Relaxed structures: P-4m2 InGaSb2(100) [zincblende (110)] on Cc Cu2GeSe3(010)

3 cells of InGaSb2(100) on 2 of Cu2GeSe3(010), with [011] along [101]; the film is strained by +1.4% and +0.5% in the plane and −0.5% along its normal. The learned potential PET-MAD placed the film on the substrate, for up to three pairs of terminations. DFT then relaxed up to 6 Å on each side of the interface, with the rest of the substrate held and the rest of the film rigid, and the same atoms of each slab alone.

The interface (32 Cu, 15 Ga, 16 Ge, 15 In, 30 Sb and 48 Se atoms), relaxed in r2SCAN+rVV10:
156
Lattice="-4.5255 6.4211 0 -8.9833 -6.4211 0 0 0 57.6" pbc="T T F"
Se -9.167 0.842 6.775
Se -2.412 0.841 6.775
Se -6.918 -2.438 6.87
Se -4.689 3.983 6.87
Ge -4.931 -3.416 7.54
Ge -2.702 3.005 7.54
Cu -7.264 -0.235 7.667
Cu -0.509 -0.234 7.667
Cu -7.948 -3.128 8.946
Cu -10.108 0.118 8.869
Cu -3.354 0.118 8.869
Cu -5.719 3.293 8.946
Se -7.903 -5.548 9.014
Se -10.214 -2.309 8.978
Se -3.46 -2.309 8.978
Se -5.674 0.874 9.014
Cu -4.514 -3.216 10.941
Se -6.797 -2.346 10.939
Ge -6.862 0.155 10.915
Ge -0.108 0.155 10.915
Cu -2.285 3.204 10.941
Se -4.568 4.075 10.939
Se -9.137 0.816 10.955
Se -2.382 0.816 10.955
Se -7.89 -5.561 12.944
Se -10.265 -2.385 12.943
Se -3.511 -2.385 12.943
Se -5.661 0.86 12.944
Ge -7.999 -3.069 12.969
Cu -10.145 0 12.952
Cu -3.391 0 12.952
Ge -5.77 3.352 12.969
Cu -4.579 -3.177 14.926
Se -6.814 -2.346 14.886
Cu -6.842 0.034 14.858
Cu -0.087 0.034 14.858
Se -9.077 0.865 14.898
Se -2.323 0.865 14.898
Cu -2.35 3.244 14.926
Se -4.586 4.075 14.886
Se -8.003 -5.595 16.842
Cu -7.882 -3.21 16.832
Se -10.152 -2.351 16.84
Se -3.398 -2.351 16.84
Ge -10.262 0.141 16.816
Ge -3.507 0.141 16.816
Se -5.774 0.826 16.842
Cu -5.654 3.211 16.832
Se -6.888 -2.385 18.834
Cu -6.768 0 18.844
Cu -0.014 0 18.844
Se -9.038 0.86 18.836
Se -2.284 0.86 18.836
Se -4.659 4.036 18.834
Ge -4.622 -3.069 18.86
Ge -2.393 3.352 18.86
Se -7.929 -5.556 20.79
Cu -7.956 -3.177 20.817
Se -10.192 -2.346 20.778
Se -3.437 -2.346 20.778
Cu -10.219 0.034 20.75
Cu -3.464 0.034 20.75
Se -5.7 0.865 20.79
Cu -5.727 3.244 20.817
Cu -4.505 -3.21 22.724
Se -6.775 -2.351 22.732
Ge -6.884 0.141 22.707
Ge -0.13 0.141 22.707
Se -9.151 0.826 22.733
Se -2.397 0.826 22.733
Cu -2.276 3.211 22.724
Se -4.546 4.07 22.732
Se -7.871 -5.562 24.747
Ge -7.981 -3.054 24.748
Se -3.542 -2.39 24.738
Se -10.227 -2.349 24.677
Cu -3.458 -0.014 24.708
Ge -5.786 3.348 24.726
Cu -10.14 0.031 24.756
Se -5.697 0.857 24.771
Cu -4.682 -3.276 26.636
Cu -11.221 -3.241 26.608
Cu -0.193 -0.03 26.554
Se -2.37 0.833 26.643
Se -4.481 4.014 26.569
Se -6.841 -2.279 26.685
Cu -6.865 0.179 26.785
Se -9.188 0.789 26.819
Cu -5.774 2.5 27.854
Cu -8.232 -3.243 28.331
Se -7.686 3.926 28.384
Se -10.38 -2.174 28.581
Se -8.227 -5.671 28.668
Se -5.409 0.386 28.816
Ge -2.86 -0.002 28.867
Ge -10.319 0.329 28.898
Sb -6.953 -2.837 30.579
Ga -5.013 1.902 30.693
Sb -2.426 3.02 30.703
Sb -7.391 3.13 30.834
Ga -8.912 -4.584 30.921
Ga -9.664 1.689 30.956
In -11.556 -1.561 32.89
In -7.039 -1.38 32.935
In -2.668 -1.302 32.86
Sb -0.272 0.163 32.959
Sb -4.864 0.428 32.959
Sb -9.377 0.194 33.088
Ga -9.295 -4.683 35.135
Sb -7.081 -3.139 35.135
Sb -7.126 3.319 35.081
Ga -9.364 1.812 35.193
Ga -4.858 1.84 35.195
Sb -2.571 3.224 35.16
In -11.59 -1.426 37.359
In -7.087 -1.425 37.359
In -2.584 -1.425 37.359
Sb -9.342 0.271 37.359
Sb -4.839 0.271 37.359
Sb -0.336 0.271 37.359
Ga -9.325 -4.641 39.571
Sb -7.076 -3.16 39.571
Ga -9.348 1.78 39.571
Ga -4.845 1.78 39.571
Sb -7.099 3.261 39.571
Sb -2.596 3.261 39.571
In -11.59 -1.426 41.783
In -7.087 -1.425 41.783
In -2.584 -1.425 41.783
Sb -9.342 0.271 41.783
Sb -4.839 0.271 41.783
Sb -0.336 0.271 41.783
Ga -9.325 -4.641 43.995
Sb -7.076 -3.16 43.995
Ga -9.348 1.78 43.995
Ga -4.845 1.78 43.995
Sb -7.099 3.261 43.995
Sb -2.596 3.261 43.995
In -11.59 -1.426 46.206
In -7.087 -1.425 46.206
In -2.584 -1.425 46.206
Sb -9.342 0.271 46.206
Sb -4.839 0.271 46.206
Sb -0.336 0.271 46.206
Sb -7.079 -3.205 48.417
Sb -7.102 3.216 48.417
Sb -2.599 3.216 48.417
Ga -9.33 -4.688 48.469
Ga -9.353 1.733 48.469
Ga -4.85 1.733 48.469
In -11.584 -0.979 50.087
In -7.081 -0.979 50.087
In -2.578 -0.979 50.087
Sb -9.31 -5.941 50.832
Sb -9.333 0.48 50.832
Sb -4.83 0.48 50.832

The strained slab of P-4m2 InGaSb2(100) [zincblende (110)] alone (15 Ga, 15 In and 30 Sb atoms), relaxed in r2SCAN+rVV10:
60
Lattice="-4.5255 6.4211 0 -8.9833 -6.4211 0 0 0 33.6" pbc="T T F"
Sb -7.08 -3 6.59
Sb -7.103 3.421 6.59
Sb -2.6 3.42 6.591
Ga -9.33 -4.173 7.451
Ga -9.354 2.248 7.451
Ga -4.851 2.249 7.45
In -11.591 -1.457 8.985
In -7.088 -1.457 8.984
In -2.585 -1.457 8.984
Sb -9.343 0.249 9.183
Sb -4.84 0.249 9.182
Sb -0.337 0.249 9.183
Sb -7.084 -3.121 11.287
Sb -7.107 3.299 11.287
Sb -2.604 3.299 11.287
Ga -9.332 -4.615 11.363
Ga -9.355 1.806 11.362
Ga -4.852 1.806 11.362
In -11.598 -1.42 13.54
In -7.095 -1.42 13.54
In -2.592 -1.42 13.54
Sb -9.35 0.276 13.541
Sb -4.846 0.276 13.541
Sb -0.344 0.277 13.541
Ga -9.333 -4.636 15.753
Sb -7.084 -3.155 15.753
Ga -9.356 1.785 15.753
Ga -4.853 1.785 15.753
Sb -7.107 3.266 15.753
Sb -2.604 3.266 15.753
In -11.598 -1.42 17.965
In -7.095 -1.42 17.965
In -2.592 -1.42 17.965
Sb -9.35 0.276 17.965
Sb -4.846 0.276 17.965
Sb -0.344 0.277 17.965
Ga -9.333 -4.636 20.177
Sb -7.084 -3.155 20.177
Ga -9.356 1.785 20.177
Ga -4.853 1.785 20.177
Sb -7.107 3.266 20.177
Sb -2.604 3.266 20.177
In -11.598 -1.42 22.388
In -7.095 -1.42 22.388
In -2.592 -1.42 22.388
Sb -9.35 0.276 22.388
Sb -4.846 0.276 22.388
Sb -0.344 0.277 22.388
Sb -7.087 -3.2 24.599
Sb -7.11 3.221 24.599
Sb -2.607 3.221 24.599
Ga -9.338 -4.683 24.651
Ga -9.361 1.738 24.651
Ga -4.858 1.738 24.651
In -11.592 -0.974 26.269
In -7.089 -0.974 26.269
In -2.586 -0.974 26.269
Sb -9.318 -5.936 27.014
Sb -9.341 0.485 27.014
Sb -4.838 0.485 27.014

The interface (32 Cu, 15 Ga, 16 Ge, 15 In, 30 Sb and 48 Se atoms), relaxed in r2SCAN+rVV10:
156
Lattice="-4.5255 6.4211 0 -8.9833 -6.4211 0 0 0 57.6" pbc="T T F"
Se -9.167 0.842 6.664
Se -2.412 0.841 6.664
Se -6.918 -2.438 6.759
Se -4.689 3.983 6.759
Ge -4.931 -3.416 7.429
Ge -2.702 3.005 7.429
Cu -7.264 -0.235 7.556
Cu -0.509 -0.234 7.556
Cu -7.948 -3.128 8.835
Cu -10.108 0.118 8.758
Cu -3.354 0.118 8.758
Cu -5.719 3.293 8.835
Se -7.903 -5.548 8.903
Se -10.214 -2.309 8.867
Se -3.46 -2.309 8.867
Se -5.674 0.874 8.903
Cu -4.514 -3.216 10.83
Se -6.797 -2.346 10.828
Ge -6.862 0.155 10.804
Ge -0.108 0.155 10.804
Se -9.137 0.816 10.844
Se -2.382 0.816 10.844
Cu -2.285 3.204 10.83
Se -4.568 4.075 10.828
Se -7.89 -5.561 12.833
Se -10.265 -2.385 12.832
Se -3.511 -2.385 12.832
Cu -10.145 0 12.841
Cu -3.391 0 12.841
Se -5.661 0.86 12.833
Ge -7.999 -3.069 12.858
Ge -5.77 3.352 12.858
Cu -6.842 0.034 14.747
Cu -0.087 0.034 14.747
Cu -4.579 -3.177 14.815
Se -6.814 -2.346 14.775
Se -9.077 0.865 14.787
Se -2.323 0.865 14.787
Cu -2.35 3.244 14.815
Se -4.586 4.075 14.775
Se -8.003 -5.595 16.731
Cu -7.882 -3.21 16.721
Se -10.152 -2.351 16.729
Se -3.398 -2.351 16.729
Ge -10.262 0.141 16.705
Ge -3.507 0.141 16.705
Se -5.774 0.826 16.731
Cu -5.654 3.211 16.721
Ge -4.622 -3.069 18.749
Se -6.888 -2.385 18.723
Cu -6.768 0 18.733
Cu -0.014 0 18.733
Se -9.038 0.86 18.724
Se -2.284 0.86 18.724
Ge -2.393 3.352 18.749
Se -4.659 4.036 18.723
Cu -10.219 0.034 20.639
Cu -3.464 0.034 20.639
Se -7.929 -5.556 20.679
Cu -7.956 -3.177 20.706
Se -10.192 -2.346 20.666
Se -3.437 -2.346 20.666
Se -5.7 0.865 20.679
Cu -5.727 3.244 20.706
Cu -4.505 -3.21 22.613
Se -6.775 -2.351 22.621
Ge -6.884 0.141 22.596
Ge -0.13 0.141 22.596
Se -9.151 0.826 22.622
Se -2.397 0.826 22.622
Cu -2.276 3.211 22.613
Se -4.546 4.07 22.621
Se -7.912 -5.57 24.633
Ge -8.01 -3.08 24.615
Se -3.477 -2.38 24.6
Cu -10.21 -0.034 24.581
Cu -3.389 -0.006 24.615
Se -5.634 0.847 24.616
Se -10.295 -2.405 24.65
Ge -5.74 3.355 24.654
Cu -6.941 -0.046 26.41
Se -6.729 -2.418 26.474
Se -9.118 0.82 26.504
Cu -9.095 -6.259 26.616
Se -2.409 0.801 26.633
Cu -9.001 3.176 26.558
Cu -2.403 3.172 26.601
Se -4.592 4.141 26.596
Cu -8.058 -3.883 27.78
Cu -5.983 3.247 28.29
Se -9.913 -2.475 28.423
Se -5.925 0.805 28.43
Se -3.634 -2.193 28.534
Se -12.203 0.382 28.61
Ge -9.649 0.056 28.734
Ge -3.539 0.306 28.683
Sb -4.725 3.719 30.61
In -7.14 -4.548 30.708
Sb -4.612 -3.217 30.835
Sb -9.554 -3.154 30.945
In -2.869 1.638 30.912
In -6.671 1.734 30.908
Sb -7.025 -0.156 32.925
Sb -11.608 0.099 32.934
Ga -4.798 4.895 32.949
Ga -4.761 -1.6 32.998
Ga -9.408 -1.39 32.958
Sb -2.566 -0.102 33.048
Sb -9.329 -2.98 35.134
In -7.032 1.644 35.114
In -7.07 -4.684 35.189
Sb -4.774 -3.08 35.199
In -2.579 1.716 35.18
Sb -4.823 3.413 35.168
Ga -9.31 -1.511 37.375
Ga -4.807 -1.511 37.375
Sb -11.564 -0.03 37.375
Sb -7.061 -0.03 37.375
Sb -2.558 -0.03 37.375
Ga -4.829 4.91 37.375
In -7.049 -4.716 39.587
Sb -9.303 -3.02 39.587
Sb -4.8 -3.02 39.587
In -7.072 1.705 39.587
In -2.569 1.705 39.587
Sb -4.823 3.401 39.587
Ga -9.31 -1.511 41.799
Ga -4.807 -1.511 41.799
Sb -11.564 -0.03 41.799
Sb -7.061 -0.03 41.799
Sb -2.558 -0.03 41.799
Ga -4.829 4.91 41.799
In -7.049 -4.716 44.011
Sb -9.303 -3.02 44.011
Sb -4.8 -3.02 44.011
In -7.072 1.705 44.011
In -2.569 1.705 44.011
Sb -4.823 3.401 44.011
Ga -9.31 -1.511 46.223
Ga -4.807 -1.511 46.223
Sb -11.564 -0.03 46.223
Sb -7.061 -0.03 46.223
Sb -2.558 -0.03 46.223
Ga -4.829 4.91 46.223
Sb -9.303 -3.079 48.382
Sb -4.8 -3.079 48.382
Sb -4.823 3.342 48.382
In -7.053 -4.794 48.536
In -7.075 1.627 48.536
In -2.572 1.627 48.536
Ga -9.307 -1.081 50.1
Ga -4.804 -1.081 50.1
Ga -4.827 5.34 50.1
Sb -11.559 0.111 50.947
Sb -7.056 0.111 50.947
Sb -2.554 0.111 50.947

The strained slab of P-4m2 InGaSb2(100) [zincblende (110)] alone (15 Ga, 15 In and 30 Sb atoms), relaxed in r2SCAN+rVV10:
60
Lattice="-4.5255 6.4211 0 -8.9833 -6.4211 0 0 0 33.6" pbc="T T F"
Sb -9.307 -2.793 6.598
Sb -4.804 -2.793 6.598
Sb -4.827 3.628 6.598
In -7.058 -4.252 7.343
In -7.08 2.169 7.343
In -2.577 2.169 7.343
Ga -9.303 -1.54 8.956
Ga -4.8 -1.54 8.956
Sb -11.557 -0.061 9.012
Sb -7.054 -0.061 9.012
Sb -2.551 -0.061 9.012
Ga -4.823 4.881 8.956
In -7.048 -4.712 11.224
Sb -9.301 -3.003 11.216
Sb -4.798 -3.003 11.216
In -7.071 1.709 11.224
In -2.568 1.709 11.224
Sb -4.821 3.418 11.216
Ga -9.31 -1.512 13.43
Ga -4.807 -1.512 13.43
Sb -11.564 -0.031 13.43
Sb -7.061 -0.031 13.43
Sb -2.558 -0.031 13.43
Ga -4.83 4.909 13.43
In -7.05 -4.718 15.642
Sb -9.304 -3.021 15.642
Sb -4.801 -3.021 15.642
In -7.072 1.703 15.642
In -2.569 1.703 15.642
Sb -4.824 3.4 15.642
Ga -9.31 -1.512 17.854
Ga -4.807 -1.512 17.854
Sb -11.564 -0.031 17.854
Sb -7.061 -0.031 17.854
Sb -2.558 -0.031 17.854
Ga -4.83 4.909 17.854
In -7.05 -4.718 20.066
Sb -9.304 -3.021 20.066
Sb -4.801 -3.021 20.066
In -7.072 1.703 20.066
In -2.569 1.703 20.066
Sb -4.824 3.4 20.066
Ga -9.31 -1.512 22.278
Ga -4.807 -1.512 22.278
Sb -11.564 -0.031 22.278
Sb -7.061 -0.031 22.278
Sb -2.558 -0.031 22.278
Ga -4.83 4.909 22.278
Sb -9.304 -3.08 24.437
Sb -4.801 -3.08 24.437
Sb -4.824 3.341 24.437
In -7.053 -4.795 24.591
In -7.076 1.626 24.591
In -2.573 1.626 24.591
Ga -9.308 -1.082 26.155
Ga -4.805 -1.082 26.155
Ga -4.827 5.339 26.155
Sb -11.56 0.11 27.002
Sb -7.057 0.109 27.002
Sb -2.554 0.109 27.002
